Relaxed structures: K2SrCr2O8

One point defect at a time was put into K2SrCr2O8: O vacancy (2-fold site); Sr vacancy. The perfect cell has 52 atoms. Its lattice was held, and the atoms relaxed.

K2SrCr2O8 (R-3m), relaxed in r2SCAN:
{"group": "R-3m", "cell": {"a": 5.641, "c": 21.056}, "sites": [["Cr", "6c", 0, 0, 0.4011], ["K", "6c", 0, 0, 0.1987], ["O", "6c", 0, 0, 0.3238], ["O", "18h", 0.0151, 0.5075, 0.2401], ["Sr", "3a", 0, 0, 0]]}

K2SrCr2O8 (R-3m), relaxed in r2SCAN+rVV10:
{"group": "R-3m", "cell": {"a": 5.589, "c": 20.936}, "sites": [["Cr", "6c", 0, 0, 0.4017], ["K", "6c", 0, 0, 0.1988], ["O", "6c", 0, 0, 0.3239], ["O", "18h", 0.0128, 0.5064, 0.2393], ["Sr", "3a", 0, 0, 0]]}

A neutral O vacancy (2-fold site) in K2SrCr2O8 (R-3m), 52-atom cell, spin-polarized, relaxed in r2SCAN (doubtful: the cell's symmetry or starting geometry may have kept it from a lower structure):
{"group": "R3m", "cell": {"a": 11.282, "c": 21.056}, "sites": [["Cr", "3a", 0, 0, 0.4013], ["Cr", "3a", 0, 0, 0.5896], ["Cr", "9b", 0.0013, 0.5007, 0.4041], ["Cr", "9b", 0.0087, 0.5043, 0.602], ["K", "3a", 0, 0, 0.2051], ["K", "3a", 0, 0, 0.7997], ["K", "9b", 0.0032, 0.5016, 0.7997], ["K", "9b", 0.1667, 0.3335, 0.5316], ["O", "3a", 0, 0, 0.6682], ["O", "9b", 0.0137, 0.5069, 0.3266], ["O", "9b", 0.0404, 0.5202, 0.6777], ["O", "9b", 0.0848, 0.1696, 0.4102], ["O", "9b", 0.0874, 0.1748, 0.9001], ["O", "9b", 0.1589, 0.0795, 0.5643], ["O", "9b", 0.1744, 0.0872, 0.0943], ["O", "18c", 0.0085, 0.2533, 0.7643], ["O", "18c", 0.0877, 0.4132, 0.9157], ["Sr", "3a", 0, 0, 0.9996], ["Sr", "9b", 0.1823, 0.3646, 0.3339]]}

A neutral O vacancy (2-fold site) in K2SrCr2O8 (R-3m), 52-atom cell, spin-polarized, relaxed in PBEsol (doubtful: the cell's symmetry or starting geometry may have kept it from a lower structure):
{"group": "R3m", "cell": {"a": 11.249, "c": 20.964}, "sites": [["Cr", "3a", 0, 0, 0.3997], ["Cr", "3a", 0, 0, 0.5883], ["Cr", "9b", 0.0022, 0.5011, 0.4041], ["Cr", "9b", 0.0104, 0.5052, 0.6029], ["K", "3a", 0, 0, 0.208], ["K", "3a", 0, 0, 0.7992], ["K", "9b", 0.005, 0.5025, 0.7994], ["K", "9b", 0.1673, 0.3346, 0.5323], ["O", "3a", 0, 0, 0.6675], ["O", "9b", 0.0164, 0.5082, 0.3262], ["O", "9b", 0.0468, 0.5234, 0.6786], ["O", "9b", 0.0848, 0.1696, 0.4074], ["O", "9b", 0.0869, 0.1739, 0.8994], ["O", "9b", 0.1601, 0.0801, 0.5631], ["O", "9b", 0.1743, 0.0872, 0.0942], ["O", "18c", 0.0072, 0.2523, 0.7646], ["O", "18c", 0.0869, 0.4128, 0.9173], ["Sr", "3a", 0, 0, 0], ["Sr", "9b", 0.1842, 0.3684, 0.3335]]}

A neutral O vacancy (2-fold site) in K2SrCr2O8 (R-3m), 52-atom cell, spin-polarized, relaxed in r2SCAN+rVV10 (doubtful: the cell's symmetry or starting geometry may have kept it from a lower structure):
{"group": "R3m", "cell": {"a": 11.179, "c": 20.936}, "sites": [["Cr", "3a", 0, 0, 0.4011], ["Cr", "3a", 0, 0, 0.5893], ["Cr", "9b", 0.0008, 0.5004, 0.4045], ["Cr", "9b", 0.008, 0.504, 0.6014], ["K", "3a", 0, 0, 0.205], ["K", "3a", 0, 0, 0.7994], ["K", "9b", 0.0005, 0.5003, 0.1983], ["K", "9b", 0.0037, 0.5018, 0.8], ["O", "3a", 0, 0, 0.6685], ["O", "9b", 0.0134, 0.5067, 0.3264], ["O", "9b", 0.0387, 0.5194, 0.6777], ["O", "9b", 0.0852, 0.1705, 0.4116], ["O", "9b", 0.0869, 0.1738, 0.8997], ["O", "9b", 0.1601, 0.0801, 0.5638], ["O", "9b", 0.1727, 0.0864, 0.095], ["O", "18c", 0.0076, 0.2532, 0.765], ["O", "18c", 0.0872, 0.4142, 0.9146], ["Sr", "3a", 0, 0, 0.9992], ["Sr", "9b", 0.1825, 0.3651, 0.3339]]}

A neutral Sr vacancy in K2SrCr2O8 (R-3m), 52-atom cell, spin-polarized, relaxed in r2SCAN (doubtful: the cell's symmetry or starting geometry may have kept it from a lower structure):
{"group": "R-3m", "cell": {"a": 11.282, "c": 21.056}, "sites": [["Cr", "6c", 0, 0, 0.4009], ["Cr", "18h", 0.0052, 0.5026, 0.4031], ["K", "6c", 0, 0, 0.1965], ["K", "18h", 0.0015, 0.5008, 0.7994], ["O", "6c", 0, 0, 0.3235], ["O", "18h", 0.0094, 0.5047, 0.3254], ["O", "18h", 0.0796, 0.1591, 0.4263], ["O", "18h", 0.0913, 0.1827, 0.9029], ["O", "36i", 0.0047, 0.249, 0.7617], ["Sr", "9e", 0, 0.5, 0]]}

A neutral Sr vacancy in K2SrCr2O8 (R-3m), 52-atom cell, spin-polarized, relaxed in PBEsol (doubtful: the cell's symmetry or starting geometry may have kept it from a lower structure):
{"group": "R-3m", "cell": {"a": 11.249, "c": 20.964}, "sites": [["Cr", "6c", 0, 0, 0.4004], ["Cr", "18h", 0.0063, 0.5032, 0.4028], ["K", "6c", 0, 0, 0.1961], ["K", "18h", 0.0023, 0.5011, 0.799], ["O", "6c", 0, 0, 0.3227], ["O", "18h", 0.0104, 0.5052, 0.3249], ["O", "18h", 0.08, 0.1599, 0.4261], ["O", "18h", 0.0918, 0.1835, 0.9028], ["O", "36i", 0.003, 0.2476, 0.7616], ["Sr", "9e", 0, 0.5, 0]]}

A neutral Sr vacancy in K2SrCr2O8 (R-3m), 52-atom cell, spin-polarized, relaxed in r2SCAN+rVV10 (doubtful: the cell's symmetry or starting geometry may have kept it from a lower structure):
{"group": "R-3m", "cell": {"a": 11.179, "c": 20.936}, "sites": [["Cr", "6c", 0, 0, 0.4015], ["Cr", "18h", 0.0044, 0.5022, 0.403], ["K", "6c", 0, 0, 0.1966], ["K", "18h", 0.0013, 0.5006, 0.7995], ["O", "6c", 0, 0, 0.3236], ["O", "18h", 0.0117, 0.5059, 0.3249], ["O", "18h", 0.0801, 0.1602, 0.4273], ["O", "18h", 0.0899, 0.1798, 0.9038], ["O", "36i", 0.0042, 0.2498, 0.7624], ["Sr", "9e", 0, 0.5, 0]]}
